Relaxed point defects in Pt3Cu (Cmmm)

Each is one defect in a periodic cell, named by the atoms that it adds and removes. Nearby atoms may have rearranged, and its site needn't be the most stable one. Unless it was free, the lattice is the bulk crystal's, which may come from another functional.

One interstitial C atom (CCu12Pt36), relaxed in r2SCAN with the lattice free:
49
Lattice="-5.4708 -7.7786 0 -5.4708 7.7786 0 5.4708 0 -8.2757" pbc="T T T"
Cu 0.009 -3.883 -8.267
Pt -5.455 -0.009 -8.259
Cu -2.732 0.004 -8.265
Pt -0.009 -0.009 -8.259
Cu -0.002 3.896 -8.267
Pt -2.732 -3.867 -8.216
Cu 2.739 -0.012 -8.225
Pt -1.363 -5.826 -6.874
Pt -4.102 -1.947 -6.877
Pt -1.362 -1.947 -6.877
Pt 1.369 -1.947 -6.907
Pt -4.101 1.953 -6.91
Pt -1.363 1.953 -6.91
Pt 1.37 1.953 -6.874
Pt -1.362 5.831 -6.907
Cu -2.732 -0.012 -5.559
Pt -2.732 3.912 -5.567
Pt -2.732 -3.886 -5.489
Cu -0.002 -3.883 -5.517
Pt -5.48 -0.009 -5.525
Pt 0.016 -0.009 -5.525
Cu 2.739 0.004 -5.518
Cu 0.009 3.896 -5.517
Pt 1.369 -1.933 -4.158
Pt -4.154 1.937 -4.187
Pt -1.31 1.937 -4.187
Pt -1.362 5.845 -4.158
Pt -4.085 -5.839 -4.128
Pt -1.379 -5.839 -4.128
Pt -4.105 -1.937 -4.133
Pt -1.359 -1.937 -4.133
Cu -5.44 -3.866 -2.754
Pt -2.732 -3.878 -2.754
Cu -2.732 -0.076 -2.754
Cu -8.203 -0.009 -2.754
Pt -5.51 -0.02 -2.754
Pt 0.046 -0.02 -2.754
C -2.732 1.993 -2.754
Cu -5.495 3.913 -2.754
Pt -2.732 3.996 -2.754
Pt -4.085 -5.839 -1.38
Pt -4.105 -1.937 -1.375
Pt -1.359 -1.937 -1.375
Pt -6.849 1.939 -1.38
Pt -6.833 -1.933 -1.35
Pt -4.154 1.937 -1.321
Pt -1.31 1.937 -1.321
Pt -4.102 5.845 -1.35
Pt -2.732 -3.886 -0.019

One interstitial P atom (Cu16PPt48), relaxed in r2SCAN with the lattice free:
65
Lattice="-10.98 0 0 5.49 -7.7807 -5.5178 -5.49 -7.7807 5.5178" pbc="T T T"
Pt -5.464 -7.778 -5.509
Cu -2.756 -7.778 -5.511
Pt -0.048 -7.778 -5.444
Cu 2.931 -7.778 -5.089
Pt 1.364 -9.765 -4.101
Pt -4.114 -9.709 -4.131
Pt -1.381 -9.718 -4.129
Pt -4.114 -5.846 -4.131
Pt -1.381 -5.837 -4.129
Pt 1.364 -5.791 -4.101
Pt -2.72 -11.634 -2.776
Pt -5.503 -7.778 -2.755
Pt -2.72 -3.921 -2.776
Cu -0.01 -11.68 -2.731
Cu -2.752 -7.778 -2.744
Pt 0.002 -7.778 -2.733
Cu -0.01 -3.875 -2.731
Cu -8.236 -7.778 -2.647
Pt -6.926 -13.613 -1.376
Pt 1.344 -13.616 -1.376
Pt -4.204 -13.376 -1.376
Pt -6.856 -9.744 -1.376
Pt -4.12 -9.724 -1.376
Pt -1.374 -9.716 -1.376
Pt 1.37 -9.734 -1.376
Pt -6.856 -5.811 -1.376
Pt -4.12 -5.831 -1.376
Pt -1.374 -5.839 -1.376
Pt 1.37 -5.821 -1.376
Pt -4.204 -2.18 -1.376
Pt -6.926 -1.942 -1.376
Pt 1.344 -1.94 -1.376
Cu -8.236 -7.778 -0.106
Pt -8.251 -11.685 -0.002
Cu -0.01 -11.68 -0.022
Cu -5.519 -11.643 0.041
Pt -2.72 -11.634 0.024
Pt -5.503 -7.778 0.003
Cu -2.752 -7.778 -0.008
Pt 0.002 -7.778 -0.019
Pt -8.251 -3.87 -0.002
Cu -5.519 -3.913 0.041
Pt -2.72 -3.921 0.024
Cu -0.01 -3.875 -0.022
Pt -9.616 -9.765 1.349
Pt -9.616 -5.791 1.349
Pt -12.326 -13.552 1.407
Pt -6.836 -9.784 1.359
Pt -4.114 -9.709 1.378
Pt -1.381 -9.718 1.376
Pt -6.836 -5.772 1.359
Pt -4.114 -5.846 1.378
Pt -1.381 -5.837 1.376
Pt -12.326 -2.003 1.407
Cu -8.049 -7.778 2.337
Cu -11.009 -11.693 2.724
Pt -11.028 -7.778 2.692
Cu -11.009 -3.862 2.724
Pt -2.761 -11.651 2.768
Pt -5.464 -7.778 2.756
Cu -2.756 -7.778 2.759
Pt -2.761 -3.905 2.768
Pt -6.887 -9.698 4.142
P -9.235 -7.778 4.142
Pt -6.887 -5.857 4.142

One interstitial H atom (Cu16HPt48), relaxed in r2SCAN with the lattice free:
65
Lattice="-10.9416 0 0 5.4708 -7.7422 -5.4868 -5.4708 -7.7419 5.4864" pbc="T T T"
Cu 2.738 -7.773 -5.408
Pt -5.465 -7.725 -2.76
Cu -2.733 -7.727 -2.76
Pt 0 -7.725 -2.76
Cu 2.738 -7.725 -2.748
Pt -4.17 -13.496 -1.389
Pt -1.296 -13.496 -1.389
Pt -6.836 -9.658 -1.39
Pt -4.1 -9.663 -1.39
Pt -1.366 -9.663 -1.39
Pt 1.37 -9.658 -1.39
Pt -6.835 -5.79 -1.39
Pt -4.1 -5.788 -1.39
Pt -1.366 -5.788 -1.39
Pt 1.369 -5.79 -1.39
Pt -8.204 -11.594 -0.016
Cu -5.475 -11.588 -0.013
Pt -2.733 -11.591 -0.011
Cu 0.01 -11.588 -0.013
Cu -8.204 -7.724 -0.031
Pt -5.465 -7.725 -0.02
Cu -2.733 -7.726 -0.021
Pt 0 -7.725 -0.02
Pt -8.204 -3.855 -0.02
Cu -5.467 -3.852 -0.022
Pt -2.733 -3.851 -0.021
Cu 0.001 -3.852 -0.022
Pt -9.578 -9.669 1.348
Pt -6.829 -9.669 1.348
Pt -9.576 -5.785 1.346
Pt -6.831 -5.785 1.346
Pt -9.569 -13.531 1.356
Pt -6.838 -13.531 1.356
Pt -4.105 -13.527 1.361
Pt -1.36 -13.527 1.361
Pt -4.099 -9.661 1.354
Pt -1.367 -9.661 1.354
Pt -4.098 -5.789 1.35
Pt -1.367 -5.789 1.35
Pt -9.569 -1.92 1.353
Pt -6.838 -1.92 1.353
Pt -4.107 -1.927 1.359
Pt -1.359 -1.927 1.359
Cu -8.204 -7.774 2.627
Cu -10.938 -11.594 2.728
Pt -8.204 -11.593 2.728
Cu -5.469 -11.594 2.728
Pt -2.733 -11.597 2.727
Pt -10.953 -7.728 2.72
Pt -5.454 -7.728 2.72
Cu -2.733 -7.724 2.726
Pt -2.733 -3.851 2.723
Cu -10.946 -3.846 2.72
Pt -8.204 -3.849 2.719
Cu -5.461 -3.846 2.72
Pt -12.308 -9.662 4.097
Pt -9.574 -9.655 4.097
Pt -6.833 -9.655 4.097
Pt -4.099 -9.662 4.097
H -8.204 -6.729 4.099
Pt -12.322 -5.785 4.097
Pt -4.085 -5.785 4.097
Pt -16.396 -7.728 5.474
Cu -13.674 -7.724 5.467
Pt -10.953 -7.728 5.474

One interstitial N atom (Cu16NPt48), relaxed in r2SCAN with the lattice free:
65
Lattice="-5.5181 -7.7246 -5.4883 5.5181 -7.7246 -5.4883 -5.5181 -7.7246 5.4883" pbc="T T T"
Pt -1.36 -13.507 -9.597
Cu -2.759 -15.454 -8.209
Pt -1.38 -13.534 -6.866
Pt 1.381 -13.506 -6.866
Pt 1.207 -9.757 -6.866
Pt -4.096 -9.672 -6.866
Pt -1.423 -9.672 -6.866
Pt -2.759 -19.305 -5.498
Cu -2.759 -15.454 -5.523
Cu -5.491 -11.615 -5.475
Pt -2.759 -11.601 -5.489
Cu -0.027 -11.615 -5.475
Cu -2.759 -7.724 -5.484
Cu 2.759 -7.608 -5.315
Pt -4.133 -21.234 -4.119
Pt -4.156 -17.388 -4.137
Pt -4.158 -13.507 -4.134
Pt -1.36 -13.507 -4.134
Pt 1.385 -13.509 -4.124
Pt -6.881 -9.664 -4.106
Pt -4.13 -9.661 -4.114
Pt -1.388 -9.661 -4.114
Pt 1.363 -9.664 -4.106
Pt 1.36 -5.783 -4.109
Cu -2.759 -15.333 -2.928
Cu -5.545 -19.34 -2.768
Pt -5.566 -15.447 -2.755
Pt 2.759 -3.876 -2.753
Cu -5.516 -11.588 -2.744
Pt -2.759 -11.599 -2.746
Cu -0.002 -11.588 -2.744
Pt 2.759 -11.58 -2.745
Pt -5.505 -7.724 -2.749
Cu -2.759 -7.718 -2.74
Pt -0.013 -7.724 -2.749
N -2.759 -16.364 -1.377
Pt -9.644 -13.514 -1.377
Pt -6.911 -13.514 -1.377
Pt -4.165 -13.513 -1.377
Pt -1.353 -13.513 -1.377
Pt -6.895 -9.651 -1.377
Pt -4.135 -9.66 -1.377
Pt -1.383 -9.66 -1.377
Pt 1.376 -9.651 -1.377
Pt -1.381 -5.781 -1.377
Pt 1.38 -5.809 -1.377
Pt -1.207 -2.032 -1.377
Pt -10.988 -15.447 0
Pt -5.566 -15.447 0
Cu -5.516 -11.588 -0.011
Pt -2.759 -11.599 -0.009
Cu -0.002 -11.588 -0.011
Pt -5.505 -7.724 -0.005
Cu -2.759 -7.718 -0.015
Pt -0.013 -7.724 -0.005
Pt -2.759 -3.865 0.006
Pt -6.903 -13.509 1.369
Pt -6.881 -9.664 1.351
Pt -4.13 -9.661 1.36
Pt -1.388 -9.661 1.36
Pt -1.385 -5.784 1.365
Pt -8.277 -11.59 2.727
Cu -5.491 -11.615 2.72
Pt -5.47 -7.722 2.733
Cu -2.759 -7.724 2.73

One interstitial B atom (BCu16Pt48), relaxed in r2SCAN with the lattice free:
65
Lattice="-10.961 0 0 5.4805 -7.7609 -5.5041 -5.4805 -7.7609 5.5041" pbc="T T T"
Pt -6.77 -5.822 -4.063
Pt -4.081 -5.835 -4.131
Pt -1.379 -5.835 -4.131
Pt 1.31 -5.822 -4.063
Cu -2.73 -7.768 -2.755
Pt -2.73 -3.889 -2.757
Cu -8.21 -7.78 -2.73
Pt -5.459 -7.783 -2.747
Pt 0 -7.783 -2.747
Pt -8.21 -3.867 -2.721
Cu -5.461 -3.877 -2.746
Cu 0.001 -3.877 -2.746
Pt -9.577 -9.71 -1.378
Pt -6.843 -9.71 -1.378
Pt -4.107 -9.695 -1.393
Pt -1.352 -9.695 -1.393
Pt -9.583 -5.827 -1.364
Pt -6.838 -5.827 -1.364
Pt -4.097 -5.829 -1.378
Pt -1.362 -5.829 -1.378
Pt -4.107 -1.959 -1.388
Pt -1.353 -1.959 -1.388
Pt -9.581 -1.948 -1.378
Pt -6.84 -1.948 -1.378
B -2.73 -13.607 -0.005
Cu -10.931 -11.639 -0.005
Pt -8.21 -11.649 -0.005
Cu -5.49 -11.639 -0.005
Pt -2.73 -11.539 -0.005
Pt -10.95 -7.768 -0.005
Cu -8.21 -7.77 -0.005
Pt -5.47 -7.768 -0.005
Cu -2.73 -7.77 -0.005
Cu -10.954 -3.888 -0.005
Pt -8.21 -3.886 -0.005
Cu -5.466 -3.888 -0.005
Pt -2.73 -3.888 -0.005
Cu -2.73 -0.141 -0.005
Pt -10.92 -0.025 -0.005
Cu -8.21 -0.011 -0.005
Pt -5.5 -0.025 -0.005
Pt -12.313 -9.695 1.383
Pt -9.577 -9.71 1.368
Pt -6.843 -9.71 1.368
Pt -4.107 -9.695 1.383
Pt -9.583 -5.827 1.354
Pt -6.838 -5.827 1.354
Pt -4.097 -5.829 1.368
Pt -1.362 -5.829 1.368
Pt -12.314 -1.959 1.378
Pt -4.107 -1.959 1.378
Pt -9.581 -1.948 1.367
Pt -6.84 -1.948 1.367
Cu -13.691 -7.768 2.744
Pt -10.961 -7.783 2.736
Cu -8.21 -7.78 2.719
Pt -5.459 -7.783 2.736
Pt -13.691 -3.889 2.747
Cu -10.96 -3.877 2.735
Pt -8.21 -3.867 2.711
Cu -5.461 -3.877 2.735
Pt -15.042 -5.835 4.121
Pt -12.34 -5.835 4.121
Pt -9.651 -5.822 4.053
Pt -6.77 -5.822 4.053

One interstitial Li atom (Cu16LiPt48), relaxed in r2SCAN with the lattice free:
65
Lattice="-10.8827 0 0 5.4413 -7.7887 -5.5197 -5.4414 -7.7887 5.5197" pbc="T T T"
Pt -4.038 -9.69 -4.16
Pt 4.096 -9.665 -4.165
Pt -1.346 -5.944 -4.125
Pt 1.403 -5.919 -4.13
Pt 0.043 -7.858 -2.758
Cu -8.122 -7.809 -2.754
Pt -5.41 -7.755 -2.772
Cu -2.676 -7.798 -2.784
Cu -5.407 -3.91 -2.764
Pt -2.648 -3.91 -2.768
Pt 2.725 -3.91 -2.769
Cu 0.042 -3.91 -2.57
Pt -9.457 -13.611 -1.385
Pt -1.311 -13.596 -1.385
Li -5.104 -11.699 -1.385
Pt -9.457 -9.787 -1.385
Pt -1.311 -9.801 -1.385
Pt -6.725 -9.721 -1.385
Pt -3.994 -9.609 -1.385
Pt -9.48 -5.904 -1.385
Pt -1.335 -5.91 -1.385
Pt -6.772 -5.832 -1.385
Pt -4.044 -5.83 -1.385
Pt -6.772 -1.989 -1.385
Pt -4.044 -1.99 -1.385
Cu 0.042 -3.91 -0.201
Pt -10.84 -15.54 -0.013
Cu -10.841 -11.699 -0.003
Pt -8.06 -11.699 -0.009
Pt -2.764 -11.699 -0.011
Pt -10.84 -7.858 -0.013
Cu -8.122 -7.809 -0.016
Pt -5.41 -7.755 0.001
Cu -2.676 -7.798 0.014
Pt -8.158 -3.91 -0.002
Cu -5.407 -3.91 -0.007
Pt -2.648 -3.91 -0.003
Pt -5.41 -0.065 0.001
Cu -2.676 -0.023 0.014
Cu -5.481 -11.699 0.647
Pt -12.215 -13.612 1.37
Pt -9.486 -13.61 1.372
Pt -12.215 -9.786 1.37
Pt -9.486 -9.787 1.372
Pt -6.787 -9.665 1.395
Pt -4.038 -9.69 1.389
Pt -9.48 -5.919 1.36
Pt -1.346 -5.944 1.355
Pt -6.774 -5.823 1.379
Pt -4.045 -5.821 1.377
Pt -6.774 -1.997 1.379
Pt -4.045 -1.999 1.377
Cu -10.923 -3.91 2.103
Pt -10.851 -7.854 2.748
Cu -8.117 -7.811 2.736
Cu -13.564 -7.8 2.765
Pt -5.399 -7.751 2.762
Pt -13.502 -3.91 2.758
Pt -8.206 -3.91 2.76
Cu -5.399 -3.91 2.752
Pt -14.921 -9.705 4.134
Pt -6.776 -9.699 4.134
Pt -9.435 -6 4.134
Pt -12.167 -5.888 4.134
Cu -13.564 -7.8 5.504

One interstitial F atom (Cu16FPt48), relaxed in r2SCAN with the lattice free:
65
Lattice="10.973 0 0 5.4865 7.7757 -5.4881 0 0 10.9762" pbc="T T T"
Cu 13.719 7.735 -4.967
Pt 6.867 5.853 -4.112
Pt 9.598 5.853 -4.112
Cu 5.469 3.93 -2.755
Cu 10.996 3.93 -2.755
Pt 2.746 3.891 -2.741
Pt 8.232 3.919 -2.74
Pt 1.424 1.94 -1.369
Pt 4.068 1.94 -1.369
Pt 6.701 2.116 -1.369
Pt 9.764 2.116 -1.369
Pt 4.123 5.833 -1.369
Pt 12.342 5.833 -1.369
Pt 6.861 5.862 -1.369
Pt 9.604 5.862 -1.369
Pt 0.01 0.014 -0.001
Cu 2.746 0.004 0.019
Pt 5.482 0.014 -0.001
Pt 2.746 3.891 0.003
Cu 5.469 3.93 0.018
Pt 8.232 3.919 0.003
Cu 10.996 3.93 0.018
Pt 1.381 1.944 1.381
Pt 4.111 1.944 1.381
Pt 6.838 1.994 1.372
Pt 9.627 1.994 1.372
Pt 4.147 5.792 1.37
Pt 12.318 5.792 1.37
Pt 6.867 5.853 1.375
Pt 9.598 5.853 1.375
Cu 13.719 7.735 2.229
Pt 5.5 0.013 2.742
Pt 10.965 0.013 2.742
Pt 2.746 3.88 2.748
Cu 5.497 3.889 2.749
Pt 8.232 3.908 2.748
Cu 10.968 3.889 2.749
Cu 2.746 0.01 2.751
Cu 8.232 0.014 2.875
Pt 1.373 1.942 4.119
Pt 4.118 1.942 4.119
Pt 6.855 1.972 4.119
Pt 9.61 1.972 4.119
Pt 4.166 5.764 4.119
Pt 12.299 5.764 4.119
Pt 6.876 5.854 4.119
Pt 9.589 5.854 4.119
Cu 8.232 0.014 5.364
Cu 2.746 0.01 5.487
Pt 5.5 0.013 5.496
Pt 10.965 0.013 5.496
Pt 2.746 3.88 5.491
Cu 5.497 3.889 5.49
Pt 8.232 3.908 5.491
Cu 10.968 3.889 5.49
Pt 1.381 1.944 6.858
Pt 4.111 1.944 6.858
Pt 6.838 1.994 6.867
Pt 9.627 1.994 6.867
Pt 4.147 5.792 6.868
Pt 12.318 5.792 6.868
Pt 0.01 0.014 8.239
Cu 2.746 0.004 8.22
Pt 5.482 0.014 8.239
F 8.232 0.33 9.607

One interstitial S atom (Cu16Pt48S), relaxed in r2SCAN with the lattice free:
65
Lattice="-11.0019 0 0 5.501 -7.7222 -5.5437 -5.501 -7.7223 5.5437" pbc="T T T"
Pt -5.423 -7.738 -5.51
Cu -2.75 -7.738 -5.531
Pt -0.078 -7.738 -5.51
Cu 2.75 -7.738 -4.837
Pt -4.114 -5.801 -4.146
Pt -1.387 -5.801 -4.146
Pt -5.5 -7.738 -2.767
Cu -2.75 -7.738 -2.759
Pt -0.001 -7.738 -2.767
Cu -5.49 -3.856 -2.748
Cu -0.011 -3.856 -2.748
Cu -8.251 -7.738 -2.569
Pt -6.858 -9.704 -1.391
Pt -4.118 -9.679 -1.391
Pt -1.383 -9.679 -1.391
Pt 1.357 -9.704 -1.391
Pt -6.858 -5.772 -1.391
Pt -4.118 -5.797 -1.391
Pt -1.383 -5.797 -1.391
Pt 1.357 -5.772 -1.391
Pt -9.6 -1.943 -1.391
Pt -6.903 -1.943 -1.391
Cu -8.251 -7.738 -0.213
Pt -8.251 -11.615 -0.006
Cu -5.49 -11.62 -0.034
Pt -2.75 -11.61 -0.004
Cu -0.011 -11.62 -0.034
Pt -5.5 -7.738 -0.015
Cu -2.75 -7.738 -0.024
Pt -0.001 -7.738 -0.015
Pt -8.251 -3.861 -0.006
Cu -5.49 -3.856 -0.034
Pt -2.75 -3.866 -0.004
Cu -0.011 -3.856 -0.034
Pt -9.67 -9.735 1.346
Pt -6.833 -9.735 1.346
Pt -9.67 -5.741 1.346
Pt -6.833 -5.741 1.346
Pt -12.334 -13.463 1.416
Pt -4.169 -13.463 1.416
Pt -4.114 -9.675 1.363
Pt -1.387 -9.675 1.363
Pt -4.114 -5.801 1.363
Pt -1.387 -5.801 1.363
Pt -12.334 -2.013 1.416
Pt -9.615 -1.952 1.398
Pt -6.888 -1.952 1.398
Pt -4.169 -2.013 1.416
Cu -8.251 -7.738 2.054
Pt -11.08 -7.738 2.727
Pt -5.423 -7.738 2.727
Cu -2.75 -7.738 2.749
Pt -8.251 -11.588 2.765
Pt -2.75 -11.583 2.768
Cu -10.991 -3.897 2.796
Pt -8.251 -3.888 2.765
Cu -5.512 -3.897 2.796
Pt -2.75 -3.893 2.768
Pt -9.69 -9.647 4.152
Pt -6.813 -9.647 4.152
S -8.251 -7.738 4.152
Pt -15.101 -5.811 4.152
Pt -12.404 -5.811 4.152
Pt -9.69 -5.829 4.152
Pt -6.813 -5.829 4.152

One interstitial Co atom (CoCu16Pt48, net moment 3.4 μB), relaxed in r2SCAN with the lattice free:
65
Lattice="-10.88 0 0 5.44 -7.7912 -5.5467 -5.44 -7.7912 5.5467" pbc="T T T"
Cu 2.666 -7.792 -4.769
Pt -4.07 -9.694 -4.171
Pt -1.341 -9.694 -4.169
Pt -4.07 -5.89 -4.171
Pt -1.341 -5.891 -4.169
Cu -5.419 -11.689 -2.766
Pt -2.707 -11.619 -2.789
Pt -5.462 -7.792 -2.782
Cu -2.7 -7.792 -2.774
Pt 0.068 -7.792 -2.781
Pt -2.707 -3.965 -2.789
Cu -5.419 -3.895 -2.766
Cu -8.13 -7.792 -2.537
Pt -4.047 -13.568 -1.392
Pt -1.288 -13.473 -1.392
Pt -9.511 -9.802 -1.392
Pt -6.773 -9.798 -1.392
Pt -4.067 -9.705 -1.392
Pt -1.337 -9.706 -1.392
Pt -4.067 -5.879 -1.392
Pt -1.337 -5.878 -1.392
Pt -9.511 -5.782 -1.392
Pt -6.773 -5.786 -1.392
Pt -1.288 -2.111 -1.392
Pt -4.047 -2.016 -1.392
Cu -8.13 -7.792 -0.247
Pt -8.137 -11.754 -0.014
Cu -10.856 -11.68 0.007
Cu -5.419 -11.689 -0.018
Pt -2.707 -11.619 0.005
Pt -10.812 -7.792 -0.003
Pt -5.462 -7.792 -0.002
Cu -2.7 -7.792 -0.01
Pt -2.707 -3.965 0.005
Cu -10.856 -3.904 0.007
Cu -5.419 -3.895 -0.018
Pt -8.137 -3.83 -0.014
Pt -12.21 -13.549 1.407
Pt -4.088 -13.527 1.406
Pt -9.527 -9.849 1.357
Pt -6.77 -9.826 1.356
Pt -12.221 -9.694 1.385
Pt -4.07 -9.694 1.387
Pt -12.221 -5.89 1.385
Pt -4.07 -5.89 1.387
Pt -6.77 -5.758 1.356
Pt -9.527 -5.735 1.357
Pt -4.087 -2.057 1.406
Pt -12.21 -2.035 1.407
Cu -8.214 -7.792 1.985
Cu -5.416 -11.695 2.756
Pt -13.577 -11.621 2.777
Cu -13.581 -7.792 2.771
Pt -10.787 -7.792 2.767
Pt -5.519 -7.792 2.771
Pt -13.577 -3.963 2.777
Cu -5.416 -3.889 2.756
Pt -14.932 -9.687 4.155
Pt -12.2 -9.697 4.155
Co -7.971 -7.792 4.155
Pt -14.932 -5.897 4.155
Pt -12.2 -5.887 4.155
Cu -13.581 -7.792 5.539
Pt -10.787 -7.792 5.542
Pt -5.519 -7.792 5.538
